Relaxed point defects in Mg3ZnO4 (Pm-3m)

Each is one defect in a periodic cell, named by the atoms that it adds and removes. Nearby atoms may have rearranged, and its site needn't be the most stable one. Unless it was free, the lattice is the bulk crystal's, which may come from another functional.

Ga in place of one Mg atom (GaMg35O48Zn12, atomic moments summing to 0.9 μB), relaxed in HSE06:
96
Lattice="4.2227 8.4454 4.2227 4.2227 4.2227 -8.4454 -4.2227 8.4454 -4.2227" pbc="T T T"
O 0 12.6 -10.559
O 2.111 12.669 -8.45
O 2.111 16.883 -8.45
O 2.115 8.438 -8.444
O 0.003 10.544 -8.443
Mg 2.112 10.553 -8.447
Zn 0.002 12.652 -8.436
Mg 2.122 14.776 -8.435
O 2.055 6.332 -6.335
Ga 4.224 6.333 -6.335
O -0.004 8.447 -6.334
Mg 2.103 8.457 -6.335
O 4.225 8.504 -6.335
O -2.107 10.556 -6.343
Mg 0 10.554 -6.336
O 2.107 10.562 -6.337
Mg 4.222 10.582 -6.336
O -0.001 12.661 -6.328
Mg 2.11 12.668 -6.333
O 4.225 12.669 -6.335
Mg 0.001 14.775 -6.31
O 2.117 14.776 -6.33
Mg 4.224 14.776 -6.336
Mg 2.107 16.884 -6.333
O 4.223 16.883 -6.336
Mg 4.226 18.97 -6.336
O 2.116 4.223 -4.229
O -0.005 6.334 -4.221
Mg 2.102 6.331 -4.211
O 4.224 6.332 -4.163
O -2.115 8.445 -4.221
Zn 0.001 8.443 -4.224
O 2.117 8.44 -4.228
Zn 4.225 8.456 -4.211
Mg -2.101 10.554 -4.237
O 0.007 10.552 -4.228
Mg 2.115 10.557 -4.226
O 4.225 10.564 -4.219
Mg 6.335 10.554 -4.224
Zn 0.003 12.661 -4.221
O 2.113 12.667 -4.223
Zn 4.222 12.669 -4.221
O 6.337 12.669 -4.221
O 0.001 14.774 -4.222
Mg 2.114 14.776 -4.225
O 4.22 14.777 -4.228
Mg 6.326 14.776 -4.236
O 2.111 16.886 -4.225
Zn 4.221 16.884 -4.221
Mg 2.115 18.997 -4.227
O 0.003 4.223 -2.122
Mg 2.112 4.219 -2.113
O -2.104 6.322 -2.111
Mg 0.003 6.33 -2.113
O 2.109 6.329 -2.105
Mg -2.102 8.429 -2.113
O 0.005 8.438 -2.115
Mg 2.112 8.439 -2.111
O 4.22 8.445 -2.105
O 6.332 10.545 -2.114
O -2.054 10.554 -2.113
Mg 0.026 10.552 -2.114
O 2.115 10.551 -2.113
Mg 4.223 10.553 -2.11
Mg -2.099 12.679 -2.113
O 0.007 12.668 -2.115
Mg 2.113 12.665 -2.113
O 4.218 12.662 -2.111
Mg 6.325 12.652 -2.113
Mg 0.002 14.777 -2.116
O 2.109 14.779 -2.113
Mg 4.199 14.778 -2.112
Mg 2.112 16.892 -2.115
O 0.001 2.109 -0.064
Zn 0.001 4.233 -0.014
O 2.109 4.217 0.003
O 0 6.341 -0.005
Mg 2.11 6.334 0.001
Zn 0.004 8.446 -0.004
O 2.114 8.444 -0.002
Zn 4.224 8.443 -0.002
O 0.005 10.554 0.002
Mg 2.111 10.554 -0.001
O 4.224 10.556 -0.004
Zn 0.004 12.662 -0.005
O 2.112 12.664 -0.004
Zn 4.222 12.669 -0.005
O 0.001 14.767 -0.007
Mg 2.11 14.774 0.001
Zn 0.001 16.876 -0.013
O 2.116 6.34 2.111
Mg 2.118 8.446 2.107
O 4.227 8.439 2.101
O 2.109 10.555 2.104
Mg 4.225 10.555 2.083
Mg 2.115 12.663 2.107

Ga in place of one Mg atom (GaMg35O48Zn12, charge -1), relaxed in HSE06:
96
Lattice="4.2227 8.4454 4.2227 4.2227 4.2227 -8.4454 -4.2227 8.4454 -4.2227" pbc="T T T"
Zn 0.008 12.685 -12.649
O 0.008 12.449 -10.56
Mg -2.086 10.553 -8.459
Zn 0.009 12.683 -8.468
O 2.118 12.672 -8.45
O 2.118 16.882 -8.45
Mg 2.124 6.333 -8.444
Zn 0.008 8.433 -8.433
O 2.123 8.436 -8.444
Zn 4.232 8.425 -8.427
O 0.014 10.53 -8.436
Mg 2.121 10.554 -8.447
Mg 2.117 14.776 -8.448
O -2.087 10.56 -6.361
Mg 2.121 4.219 -6.336
O 1.926 6.331 -6.333
Ga 4.233 6.331 -6.337
Mg 2.122 8.444 -6.334
Mg -2.111 8.457 -6.336
O -0.013 8.46 -6.33
O 4.234 8.659 -6.335
Mg 0.01 10.559 -6.342
O 2.105 10.581 -6.339
Mg 4.23 10.627 -6.336
O 0.003 12.652 -6.315
Mg 2.105 12.675 -6.335
O 4.233 12.68 -6.335
Mg 0.002 14.77 -6.269
O 2.134 14.776 -6.315
Mg 4.231 14.777 -6.336
Mg 2.105 16.875 -6.336
O 4.231 16.874 -6.337
Mg 4.233 18.927 -6.336
Zn 0.009 4.238 -4.232
O 2.124 4.222 -4.232
Mg -2.115 6.33 -4.212
O -0.014 6.338 -4.207
Mg 2.122 6.331 -4.224
O -2.11 8.444 -4.222
Zn 0.009 8.443 -4.224
O 2.128 8.441 -4.227
Zn 4.233 8.422 -4.246
O 0.032 10.547 -4.241
Mg -2.103 10.554 -4.226
Mg 2.132 10.555 -4.237
O 4.233 10.578 -4.207
Mg 6.343 10.554 -4.224
Zn 0.008 12.648 -4.217
O 2.122 12.669 -4.22
Zn 4.232 12.676 -4.211
O 6.345 12.672 -4.221
O 0.009 14.77 -4.215
Mg 2.122 14.777 -4.223
O 4.215 14.777 -4.239
O 2.118 16.884 -4.225
O 4.23 6.331 -4.012
Mg -2.087 4.21 -2.114
O 0.016 4.233 -2.134
Mg 2.121 4.22 -2.113
O -2.088 6.304 -2.109
Mg 0.009 6.326 -2.108
O 2.104 6.326 -2.088
Mg -2.104 8.439 -2.114
O 0.031 8.425 -2.119
Mg 2.129 8.428 -2.114
O 4.225 8.454 -2.091
Mg 0.063 10.547 -2.12
O 2.125 10.548 -2.114
Mg 4.232 10.549 -2.115
O 6.325 10.527 -2.114
O -1.911 10.553 -2.116
O 4.208 12.649 -2.106
Mg -2.104 12.667 -2.114
O 0.031 12.681 -2.12
Mg 2.12 12.665 -2.113
Mg 0.009 14.782 -2.112
O 2.116 14.782 -2.112
Mg 4.177 14.784 -2.106
O 0.012 2.109 -0.214
O 2.116 4.218 0.005
Mg 2.105 6.332 0.01
O 0.004 6.355 -0.014
O 2.123 8.447 -0.001
Zn 4.231 8.443 -0.002
Zn 0.009 8.452 -0.015
O 0.025 10.553 0.012
Mg 2.118 10.554 -0.003
O 4.232 10.561 -0.012
Zn 0.008 12.655 -0.015
O 2.119 12.661 -0.006
O 0.007 14.753 -0.02
Mg 4.238 10.561 2.042
O 2.138 6.359 2.111
O 4.238 8.431 2.088
Mg 2.136 8.455 2.11
O 2.106 10.555 2.09

Fe in place of one Zn atom (FeMg36O48Zn11, atomic moments summing to 3.9 μB), loosely relaxed in r2SCAN:
96
Lattice="4.2227 8.4454 4.2227 4.2227 4.2227 -8.4454 -4.2227 8.4454 -4.2227" pbc="T T T"
O 0.005 12.669 -10.55
Mg 2.114 12.67 -10.548
Mg 2.116 6.344 -8.45
O 2.109 8.45 -8.444
O -0.003 10.554 -8.446
Mg 2.107 10.556 -8.446
Zn -0.002 12.668 -8.448
O 2.112 12.669 -8.447
Mg 2.108 14.781 -8.444
O 2.105 16.886 -8.446
O 2.111 6.321 -6.337
Mg 4.224 6.339 -6.341
O -0.001 8.444 -6.333
Mg 2.112 8.437 -6.333
O 4.221 8.45 -6.329
O 2.108 10.548 -6.336
O -2.116 10.557 -6.334
Mg -0.004 10.555 -6.336
Mg 4.219 10.555 -6.333
O 6.328 10.561 -6.339
O 0.003 12.667 -6.339
Mg 2.115 12.658 -6.338
O 4.228 12.668 -6.333
O 2.11 14.768 -6.334
Mg 4.22 14.781 -6.333
O 6.328 14.78 -6.339
Mg 2.109 16.88 -6.337
O 4.22 16.887 -6.335
Mg 4.227 18.999 -6.34
O 2.11 4.223 -4.221
O -0.004 6.334 -4.227
Mg 2.109 6.334 -4.224
O 4.22 6.336 -4.225
O -2.133 8.444 -4.218
Zn -0.007 8.444 -4.225
O 2.106 8.446 -4.221
Zn 4.22 8.445 -4.223
Mg 6.339 10.546 -4.227
Mg -2.117 10.566 -4.222
O -0.004 10.556 -4.226
Mg 2.11 10.557 -4.225
O 4.225 10.556 -4.222
Zn 0.001 12.667 -4.225
O 2.115 12.668 -4.227
Zn 4.227 12.666 -4.223
O 6.354 12.668 -4.23
O 0.002 14.775 -4.224
Mg 2.112 14.78 -4.224
O 4.225 14.777 -4.222
O 2.111 16.891 -4.227
Zn 4.222 16.891 -4.225
Mg -0.006 2.113 -2.108
Mg -2.112 4.225 -2.113
O 0.001 4.224 -2.114
Mg 2.112 4.227 -2.111
O -2.107 6.338 -2.109
Mg 0.001 6.331 -2.116
O 2.11 6.339 -2.113
Mg 4.221 6.334 -2.113
O -0.006 8.444 -2.115
Mg 2.106 8.448 -2.11
O 4.218 8.446 -2.109
O 6.338 10.549 -2.115
O -2.108 10.557 -2.109
Mg 0.002 10.556 -2.115
O 2.113 10.558 -2.114
Mg 4.225 10.558 -2.112
O 0 12.661 -2.119
Mg 2.109 12.67 -2.115
O 4.222 12.669 -2.115
Mg 6.331 12.658 -2.105
Mg -0.004 14.773 -2.107
O 2.108 14.785 -2.11
Mg 4.221 14.779 -2.113
Mg 2.113 16.894 -2.121
O -0.001 2.155 -0.002
Zn 0.002 4.23 0.003
O 2.115 4.226 -0.002
O -0.001 6.337 -0.002
Mg 2.114 6.331 -0.004
Zn -0.001 8.445 -0.001
O 2.109 8.443 -0.001
Zn 4.223 8.442 -0.001
O 0 10.553 -0.001
Mg 2.115 10.555 -0.003
O 4.224 10.557 -0.002
Mg 6.333 10.557 -0.002
Zn -0.004 12.659 -0.006
O 2.112 12.661 -0.004
Zn 4.221 12.667 0
O -0.001 14.735 -0.001
Mg 2.106 14.768 0.002
Mg 2.111 4.225 2.11
Mg 2.108 8.448 2.1
O 4.217 8.443 2.102
Fe 4.222 8.445 4.221

Fe in place of one Zn atom (FeMg36O48Zn11, charge +2, atomic moments summing to 3.9 μB), relaxed in r2SCAN:
96
Lattice="4.2227 8.4454 4.2227 4.2227 4.2227 -8.4454 -4.2227 8.4454 -4.2227" pbc="T T T"
O -0.003 12.667 -10.747
O 2.135 8.429 -8.454
O -0.003 10.569 -8.46
O 2.071 12.666 -8.466
Mg 2.107 14.772 -8.45
O 2.138 16.904 -8.454
Mg 2.109 10.562 -8.449
Zn -0.007 12.666 -8.373
O 4.222 14.755 -8.444
O 4.219 19.196 -8.444
O 4.226 8.431 -6.367
O 4.219 16.905 -6.354
O 2.118 6.32 -6.349
Mg 4.221 6.356 -6.316
Mg -2.076 8.446 -6.342
O 0.002 8.446 -6.34
Mg 2.112 8.442 -6.34
O -2.118 10.547 -6.328
Mg 0.007 10.556 -6.328
O 2.108 10.554 -6.342
Mg 4.213 10.562 -6.338
O 6.34 10.566 -6.327
O -0.005 12.668 -6.308
Mg 2.108 12.667 -6.328
O 4.216 12.669 -6.332
Mg 6.295 12.669 -6.343
O 2.104 14.781 -6.339
Mg 4.21 14.773 -6.333
O 6.339 14.772 -6.327
Mg 2.108 16.89 -6.347
Mg 4.22 18.98 -6.312
Zn 0 4.224 -4.225
O 2.135 4.218 -4.237
Mg -2.072 6.327 -4.223
O 0.005 6.329 -4.223
Mg 2.114 6.333 -4.227
O 4.225 6.31 -4.245
O -2.14 8.445 -4.224
Zn 0.031 8.445 -4.225
O 2.121 8.44 -4.234
Zn 4.219 8.448 -4.231
Mg 6.291 10.547 -4.225
Mg -2.072 10.565 -4.223
O 0 10.552 -4.215
Mg 2.11 10.555 -4.225
O 4.22 10.56 -4.233
Zn 0.002 12.664 -4.215
O 2.099 12.671 -4.214
Zn 4.19 12.665 -4.225
O 6.361 12.666 -4.225
O -0.004 14.801 -4.203
Mg 2.107 14.778 -4.223
O 4.215 14.782 -4.225
Mg 6.294 14.785 -4.226
O 2.086 16.892 -4.211
Zn 4.221 16.888 -4.223
O 0.002 4.205 -2.094
Mg 2.113 4.22 -2.102
O -2.119 6.339 -2.122
Mg 0.01 6.338 -2.115
O 2.117 6.329 -2.111
Mg 4.222 6.333 -2.113
Mg -2.072 8.442 -2.106
O 0.006 8.443 -2.117
Mg 2.113 8.444 -2.121
O 4.227 8.443 -2.138
O -2.119 10.545 -2.123
Mg 0.008 10.551 -2.11
O 2.111 10.557 -2.107
Mg 4.212 10.554 -2.121
O 6.337 10.564 -2.12
O -0.004 12.682 -2.08
Mg 2.109 12.669 -2.107
O 4.218 12.664 -2.109
Mg 6.295 12.666 -2.107
Mg 0 14.757 -2.132
O 2.103 14.791 -2.101
Mg 4.222 14.778 -2.113
Zn 4.229 8.446 -0.074
O 0.001 1.921 -0.002
O 2.083 4.209 0.007
Zn -0.004 4.295 -0.004
Mg 2.114 6.341 0.001
O 0 6.359 -0.004
Zn -0.001 8.445 -0.002
O 2.151 8.446 0.017
Mg 2.113 10.55 0.001
O 4.224 10.543 0.012
Mg 6.333 10.555 -0.001
Zn 0.002 12.597 0.003
O 2.086 12.683 0.007
Mg 2.111 4.221 2.111
Mg 4.223 10.574 2.089
Mg 2.111 12.667 2.111
O 4.224 8.443 2.294
Fe 4.222 8.448 4.219

Fe in place of one Zn atom (FeMg36O48Zn11, charge +4, atomic moments summing to 3.8 μB), loosely relaxed in r2SCAN:
96
Lattice="4.2227 8.4454 4.2227 4.2227 4.2227 -8.4454 -4.2227 8.4454 -4.2227" pbc="T T T"
O -0.006 12.664 -10.771
Mg 2.132 12.665 -10.53
O -0.012 10.57 -8.453
O 2.055 12.663 -8.456
O 2.143 16.896 -8.457
O 4.222 6.131 -8.443
Mg 2.089 6.364 -8.448
O 2.125 8.44 -8.443
Mg 2.104 10.569 -8.438
O 4.22 10.612 -8.444
Zn -0.007 12.666 -8.358
Mg 2.104 14.765 -8.446
O 2.123 6.317 -6.351
Mg -2.087 8.447 -6.357
O 4.229 8.441 -6.358
Mg 2.116 16.879 -6.352
O 4.225 16.897 -6.36
Mg 4.224 6.362 -6.311
O -0.015 8.442 -6.308
Mg 2.12 8.449 -6.334
O -2.129 10.547 -6.322
Mg -0.004 10.553 -6.319
O 2.105 10.556 -6.333
Mg 4.217 10.571 -6.329
O -0.017 12.663 -6.295
Mg 2.098 12.663 -6.323
O 4.235 12.675 -6.293
O 2.107 14.771 -6.336
Mg 4.214 14.77 -6.334
Mg 4.223 18.971 -6.315
O 2.131 4.22 -4.234
O -0.008 6.347 -4.227
Mg 2.122 6.335 -4.222
O 4.222 6.292 -4.243
O -2.325 8.442 -4.224
Zn 0.089 8.444 -4.229
O 2.142 8.441 -4.235
Zn 4.227 8.445 -4.23
O -0.021 10.516 -4.216
Mg 6.311 10.526 -4.233
Mg -2.091 10.586 -4.219
Mg 2.11 10.556 -4.225
O 4.241 10.596 -4.23
Zn -0.005 12.667 -4.218
O 2.08 12.67 -4.213
Zn 4.133 12.668 -4.218
O 6.546 12.67 -4.223
O 0.001 14.82 -4.205
Mg 2.1 14.777 -4.227
O 4.23 14.765 -4.221
O 2.09 16.892 -4.212
Zn 4.224 16.889 -4.225
O -0.014 8.437 -2.154
O 4.238 8.449 -2.153
Mg -0.001 2.141 -2.132
O -0.004 4.214 -2.088
Mg 2.104 4.232 -2.093
O -2.124 6.344 -2.125
Mg 0.007 6.341 -2.115
O 2.113 6.339 -2.113
Mg 4.221 6.334 -2.112
Mg 2.123 8.447 -2.125
O -2.125 10.538 -2.124
Mg 0.003 10.541 -2.118
O 2.116 10.555 -2.117
Mg 4.225 10.559 -2.128
O 6.352 10.564 -2.131
O -0.007 12.671 -2.091
Mg 2.102 12.662 -2.114
O 4.236 12.67 -2.14
Mg 6.308 12.664 -2.09
Mg -0.005 14.75 -2.136
O 2.095 14.793 -2.099
Mg 4.22 14.778 -2.113
Zn 4.228 8.446 -0.09
O 2.078 4.216 0.011
Zn -0.002 4.321 -0.002
Mg 2.118 6.347 -0.004
Zn -0.001 8.445 -0.001
O 2.165 8.45 0.008
O 0.002 10.5 -0.004
Mg 2.117 10.543 -0.011
O 4.233 10.542 0.007
Mg 6.333 10.556 -0.004
Zn 0 12.567 -0.001
O 2.096 12.673 -0.005
Zn 4.221 12.669 -0.001
Mg 2.132 14.748 -0.002
O -0.002 14.98 -0.004
Mg 2.111 4.222 2.111
O 2.121 6.351 2.118
Mg 2.088 8.446 2.083
O 2.123 10.545 2.121
Mg 2.11 12.667 2.11
O 4.226 8.447 2.32
Fe 4.223 8.445 4.22

Fe in place of one Zn atom (FeMg36O48Zn11, charge -1, atomic moments summing to 1 μB), loosely relaxed in r2SCAN:
96
Lattice="4.2227 8.4454 4.2227 4.2227 4.2227 -8.4454 -4.2227 8.4454 -4.2227" pbc="T T T"
O -0.004 12.667 -10.543
Mg 2.101 10.56 -8.455
Zn -0.006 12.667 -8.463
Mg 2.099 14.771 -8.455
Mg 2.146 6.322 -8.444
O 4.223 6.479 -8.444
O 2.094 8.463 -8.445
Zn 4.229 8.474 -8.438
O -0.006 10.563 -8.448
O 2.109 12.666 -8.449
O 2.086 16.871 -8.444
Mg 2.135 4.229 -6.361
Mg 4.219 6.322 -6.37
Mg 4.221 19.014 -6.375
O 2.107 6.344 -6.333
O -0.001 8.445 -6.342
Mg 2.114 8.451 -6.342
O 4.22 8.464 -6.309
O -2.111 10.557 -6.338
Mg -0.009 10.551 -6.335
O 2.109 10.568 -6.336
Mg 4.23 10.563 -6.324
O 0.001 12.668 -6.344
Mg 2.112 12.674 -6.337
O 4.224 12.668 -6.336
O 2.11 14.78 -6.334
Mg 4.23 14.774 -6.326
Mg 2.115 16.897 -6.34
O 4.218 16.873 -6.321
O 2.106 4.222 -4.225
O 0 6.337 -4.229
Mg 2.112 6.328 -4.232
O 4.217 6.327 -4.223
O -2.094 8.444 -4.227
Zn -0.015 8.442 -4.229
O 2.103 8.445 -4.223
Zn 4.219 8.446 -4.221
Mg -2.148 10.543 -4.226
O 0 10.549 -4.231
Mg 2.11 10.555 -4.224
O 4.22 10.563 -4.217
Mg 6.369 10.569 -4.222
Zn 0.002 12.667 -4.227
O 2.118 12.667 -4.226
Zn 4.236 12.668 -4.219
O 6.315 12.668 -4.222
O 0.005 14.785 -4.226
Mg 2.109 14.783 -4.215
O 4.221 14.774 -4.22
O 2.114 16.889 -4.224
Zn 4.225 16.891 -4.227
Mg 0.002 2.098 -2.074
O 0.002 4.239 -2.128
Mg 2.105 4.218 -2.109
O -2.113 6.329 -2.114
Mg -0.008 6.338 -2.122
O 2.111 6.334 -2.113
Mg 4.222 6.333 -2.113
Mg -2.144 8.44 -2.144
O -0.003 8.444 -2.112
Mg 2.109 8.44 -2.112
O 4.219 8.444 -2.105
Mg -0.009 10.55 -2.124
O 2.112 10.546 -2.112
O -2.114 10.553 -2.115
Mg 4.23 10.56 -2.113
O 6.332 10.557 -2.111
O 0.002 12.648 -2.139
Mg 2.107 12.663 -2.106
O 4.222 12.666 -2.107
Mg 0.001 14.79 -2.078
O 2.112 14.77 -2.114
Mg 4.221 14.778 -2.113
Mg 2.086 16.886 -2.088
O 2.135 4.241 -0.004
O 0 6.341 0
Mg 2.121 6.341 0.007
Zn -0.001 8.445 -0.001
O 2.112 8.446 0.001
Zn 4.227 8.444 0.015
O -0.002 10.547 -0.002
O 4.227 10.548 0
Mg 2.121 10.551 0.007
Mg 6.333 10.555 -0.002
Zn -0.008 12.637 -0.011
O 2.127 12.649 -0.003
Zn 4.219 12.666 0.002
O -0.002 14.633 -0.005
Mg 2.074 14.79 -0.004
Mg 2.111 4.22 2.11
O 2.112 6.332 2.112
Mg 2.142 8.444 2.141
O 4.225 8.445 2.094
O 2.112 10.555 2.112
Mg 2.11 12.665 2.109
Fe 4.222 8.445 4.221

Fe in place of one Zn atom (FeMg36O48Zn11, charge +3, atomic moments summing to 2.9 μB), relaxed in r2SCAN:
96
Lattice="4.2227 8.4454 4.2227 4.2227 4.2227 -8.4454 -4.2227 8.4454 -4.2227" pbc="T T T"
O -0.002 12.665 -10.768
O -0.005 10.574 -8.457
O 2.075 12.665 -8.458
O 2.139 16.897 -8.453
Mg 2.082 6.366 -8.446
O 2.132 8.438 -8.449
Mg 2.105 10.568 -8.444
Zn -0.007 12.666 -8.361
Mg 2.105 14.766 -8.448
O 2.124 6.318 -6.352
Mg -2.084 8.446 -6.364
O 4.23 8.438 -6.366
O 4.225 16.897 -6.358
Mg 4.223 6.363 -6.307
O -0.013 8.444 -6.319
Mg 2.12 8.448 -6.338
O -2.128 10.545 -6.323
Mg -0.001 10.554 -6.324
O 2.109 10.556 -6.336
Mg 4.22 10.569 -6.328
O -0.012 12.665 -6.308
Mg 2.103 12.665 -6.327
O 4.235 12.67 -6.299
O 2.109 14.774 -6.337
Mg 4.217 14.767 -6.328
Mg 2.114 16.882 -6.344
Mg 4.22 18.97 -6.306
O 2.126 4.221 -4.234
Mg 2.121 6.331 -4.224
O 4.227 6.299 -4.244
O -0.012 6.352 -4.228
O -2.325 8.441 -4.225
Zn 0.087 8.444 -4.23
O 2.139 8.441 -4.235
Zn 4.224 8.444 -4.226
O -0.022 10.522 -4.219
Mg 6.306 10.526 -4.227
Mg -2.084 10.586 -4.224
Mg 2.111 10.556 -4.225
O 4.243 10.59 -4.228
Zn -0.003 12.667 -4.222
O 2.082 12.67 -4.211
Zn 4.133 12.668 -4.218
O 6.545 12.67 -4.221
O -0.005 14.813 -4.202
Mg 2.101 14.781 -4.227
O 4.234 14.76 -4.219
O 2.095 16.891 -4.212
Zn 4.221 16.89 -4.223
Mg 0 2.142 -2.141
O -0.003 4.214 -2.09
Mg 2.108 4.229 -2.102
O -2.128 6.345 -2.13
Mg 0.003 6.345 -2.118
O 2.111 6.337 -2.115
Mg 4.221 6.333 -2.112
Mg -2.082 8.443 -2.082
O -0.013 8.441 -2.149
Mg 2.119 8.446 -2.12
O 4.234 8.447 -2.141
O -2.127 10.54 -2.129
Mg 0 10.543 -2.118
O 2.11 10.555 -2.115
Mg 4.22 10.557 -2.123
O 6.347 10.566 -2.129
O -0.008 12.674 -2.083
Mg 2.101 12.663 -2.109
O 4.234 12.667 -2.129
Mg 6.305 12.665 -2.083
Mg -0.003 14.748 -2.14
O 2.096 14.793 -2.1
Mg 4.221 14.778 -2.112
Zn 4.228 8.446 -0.088
O 0 1.916 0
O 2.082 4.215 0.007
Zn -0.002 4.318 -0.003
Mg 2.117 6.346 -0.004
O -0.001 6.372 -0.001
Zn -0.001 8.445 -0.001
O 2.146 8.447 0.012
O 0 10.517 0
Mg 2.117 10.543 -0.007
O 4.226 10.538 0.01
Mg 6.333 10.556 -0.003
Zn 0 12.572 0
O 2.088 12.674 0.002
Zn 4.223 12.668 -0.002
Mg 2.139 14.746 -0.005
O -0.001 14.973 -0.002
Mg 2.111 4.222 2.111
O 2.124 6.349 2.122
Mg 2.081 8.446 2.08
O 2.125 10.544 2.124
Mg 2.111 12.667 2.111
O 4.224 8.447 2.319
Fe 4.222 8.444 4.221

Fe in place of one Zn atom (FeMg36O48Zn11, charge +3, atomic moments summing to 2.9 μB), loosely relaxed in HSE06:
96
Lattice="4.2227 8.4454 4.2227 4.2227 4.2227 -8.4454 -4.2227 8.4454 -4.2227" pbc="T T T"
O -0.002 12.665 -10.792
O -0.004 10.575 -8.457
O 2.074 12.664 -8.46
O 2.14 16.902 -8.452
Mg 2.08 6.366 -8.447
O 2.133 8.433 -8.447
Mg 2.107 10.567 -8.445
Mg 2.106 14.767 -8.449
Zn -0.003 12.664 -8.344
O 2.122 6.318 -6.351
Mg -2.083 8.447 -6.363
O 4.229 8.434 -6.366
O 4.223 16.903 -6.359
Mg 4.223 6.364 -6.305
O -0.015 8.444 -6.317
Mg 2.121 8.448 -6.338
O -2.127 10.546 -6.325
Mg 0 10.554 -6.322
O 2.109 10.555 -6.337
Mg 4.22 10.569 -6.329
O -0.012 12.665 -6.298
Mg 2.103 12.664 -6.326
O 4.237 12.672 -6.299
O 2.109 14.774 -6.337
Mg 4.217 14.769 -6.33
Mg 2.114 16.881 -6.344
Mg 4.22 18.97 -6.304
O 2.129 4.221 -4.237
Mg 2.123 6.332 -4.225
O 4.228 6.296 -4.246
O -0.012 6.352 -4.227
O -2.346 8.441 -4.224
Zn 0.103 8.442 -4.227
O 2.148 8.443 -4.235
Zn 4.229 8.444 -4.232
O -0.024 10.52 -4.217
Mg 6.305 10.526 -4.228
Mg -2.083 10.586 -4.225
Mg 2.111 10.556 -4.226
O 4.246 10.592 -4.229
Zn -0.009 12.667 -4.217
O 2.072 12.67 -4.211
Zn 4.118 12.67 -4.222
O 6.566 12.671 -4.222
O -0.006 14.815 -4.199
Mg 2.098 14.78 -4.228
O 4.234 14.759 -4.219
O 2.091 16.89 -4.209
Zn 4.22 16.89 -4.223
O -0.015 8.439 -2.15
O 4.234 8.447 -2.151
Mg -0.001 2.142 -2.142
Mg -2.112 4.222 -2.112
O -0.001 4.209 -2.09
Mg 2.108 4.23 -2.102
O -2.127 6.343 -2.13
Mg 0.003 6.342 -2.116
O 2.111 6.338 -2.116
Mg 4.221 6.333 -2.111
Mg -2.08 8.443 -2.08
Mg 2.119 8.447 -2.119
O -2.127 10.541 -2.13
Mg -0.001 10.543 -2.116
O 2.11 10.556 -2.116
Mg 4.22 10.557 -2.124
O 6.346 10.566 -2.128
O -0.007 12.678 -2.083
Mg 2.102 12.663 -2.108
O 4.237 12.668 -2.133
Mg 6.305 12.665 -2.082
Mg -0.003 14.748 -2.14
O 2.098 14.793 -2.101
Mg 4.221 14.779 -2.112
Zn 4.224 8.447 -0.105
O 0 1.888 0.001
O 2.081 4.21 0.007
Zn 0.001 4.323 0
Mg 2.116 6.345 -0.004
O 0 6.373 0
Zn -0.001 8.444 -0.002
O 2.146 8.448 0.014
O 0 10.515 0
Mg 2.115 10.545 -0.007
O 4.226 10.536 0.012
Mg 6.334 10.556 -0.004
Zn -0.003 12.566 -0.004
O 2.088 12.679 0.001
Zn 4.223 12.667 -0.003
Mg 2.142 14.746 -0.004
O 0 15.001 -0.001
Mg 2.111 4.222 2.112
O 2.124 6.348 2.122
Mg 2.08 8.446 2.08
O 2.124 10.546 2.123
O 4.224 8.447 2.341
Fe 4.221 8.444 4.22

Fe in place of one Zn atom (FeMg36O48Zn11, charge +2, atomic moments summing to 2 μB), loosely relaxed in HSE06:
96
Lattice="4.2227 8.4454 4.2227 4.2227 4.2227 -8.4454 -4.2227 8.4454 -4.2227" pbc="T T T"
O -0.002 12.671 -10.766
O -0.002 10.573 -8.46
O 2.08 12.664 -8.461
O 2.136 16.903 -8.452
O 4.222 6.128 -8.44
O 2.131 8.431 -8.448
Mg 2.107 10.564 -8.446
Zn -0.002 12.665 -8.375
Mg 2.108 14.769 -8.449
O 4.226 8.432 -6.363
O 4.221 16.905 -6.356
O 2.116 6.326 -6.344
Mg 4.223 6.349 -6.32
Mg -2.098 8.446 -6.342
O -0.013 8.445 -6.321
Mg 2.117 8.445 -6.339
O -2.122 10.551 -6.332
Mg -0.002 10.554 -6.327
O 2.109 10.556 -6.337
Mg 4.222 10.566 -6.332
O -0.007 12.667 -6.307
Mg 2.107 12.667 -6.329
O 4.234 12.671 -6.308
Mg 6.318 12.669 -6.343
O 2.11 14.777 -6.335
Mg 4.22 14.771 -6.332
Mg 2.112 16.888 -6.343
Mg 4.222 18.989 -6.323
O 2.129 4.222 -4.237
Mg -2.097 6.324 -4.224
O -0.012 6.347 -4.226
Mg 2.118 6.332 -4.227
O 4.226 6.304 -4.244
O -2.294 8.442 -4.224
Zn 0.065 8.443 -4.226
O 2.136 8.444 -4.232
Zn 4.228 8.445 -4.233
O -0.019 10.529 -4.219
Mg 6.319 10.548 -4.226
Mg -2.098 10.564 -4.225
Mg 2.111 10.556 -4.224
O 4.24 10.582 -4.228
Zn -0.008 12.666 -4.216
O 2.084 12.668 -4.215
Zn 4.156 12.668 -4.222
O 6.513 12.67 -4.22
O -0.004 14.808 -4.202
Mg 2.104 14.78 -4.223
O 4.233 14.764 -4.223
Mg 6.319 14.788 -4.225
O 2.092 16.89 -4.209
Zn 4.22 16.89 -4.223
O 0 4.207 -2.092
Mg 2.109 4.224 -2.104
O -2.121 6.337 -2.12
Mg 0.001 6.34 -2.116
O 2.111 6.334 -2.114
Mg 4.222 6.333 -2.112
Mg -2.096 8.443 -2.102
O -0.012 8.441 -2.139
Mg 2.115 8.445 -2.118
O 4.229 8.445 -2.144
O -2.119 10.547 -2.121
Mg -0.001 10.546 -2.115
O 2.112 10.555 -2.112
Mg 4.223 10.557 -2.12
O 6.343 10.561 -2.119
O -0.005 12.68 -2.086
Mg 2.105 12.666 -2.109
O 4.234 12.666 -2.128
Mg 6.32 12.666 -2.103
Mg -0.003 14.763 -2.126
O 2.104 14.785 -2.105
Mg 4.221 14.778 -2.113
Zn 4.223 8.446 -0.076
O 2.085 4.209 0.004
Zn 0 4.298 -0.001
Mg 2.114 6.343 -0.001
O -0.001 6.366 -0.002
Zn -0.001 8.444 -0.001
O 2.141 8.447 0.014
O -0.001 10.523 0
Mg 2.114 10.548 -0.002
O 4.224 10.538 0.014
Mg 6.333 10.556 -0.003
Zn -0.002 12.59 -0.002
O 2.09 12.681 0
Zn 4.223 12.667 -0.003
O 0 14.983 -0.005
Mg 2.111 4.222 2.111
O 2.116 6.341 2.115
O 2.118 10.552 2.116
Mg 4.222 10.568 2.099
Mg 2.11 12.667 2.11
O 4.224 8.441 2.312
Fe 4.221 8.445 4.216
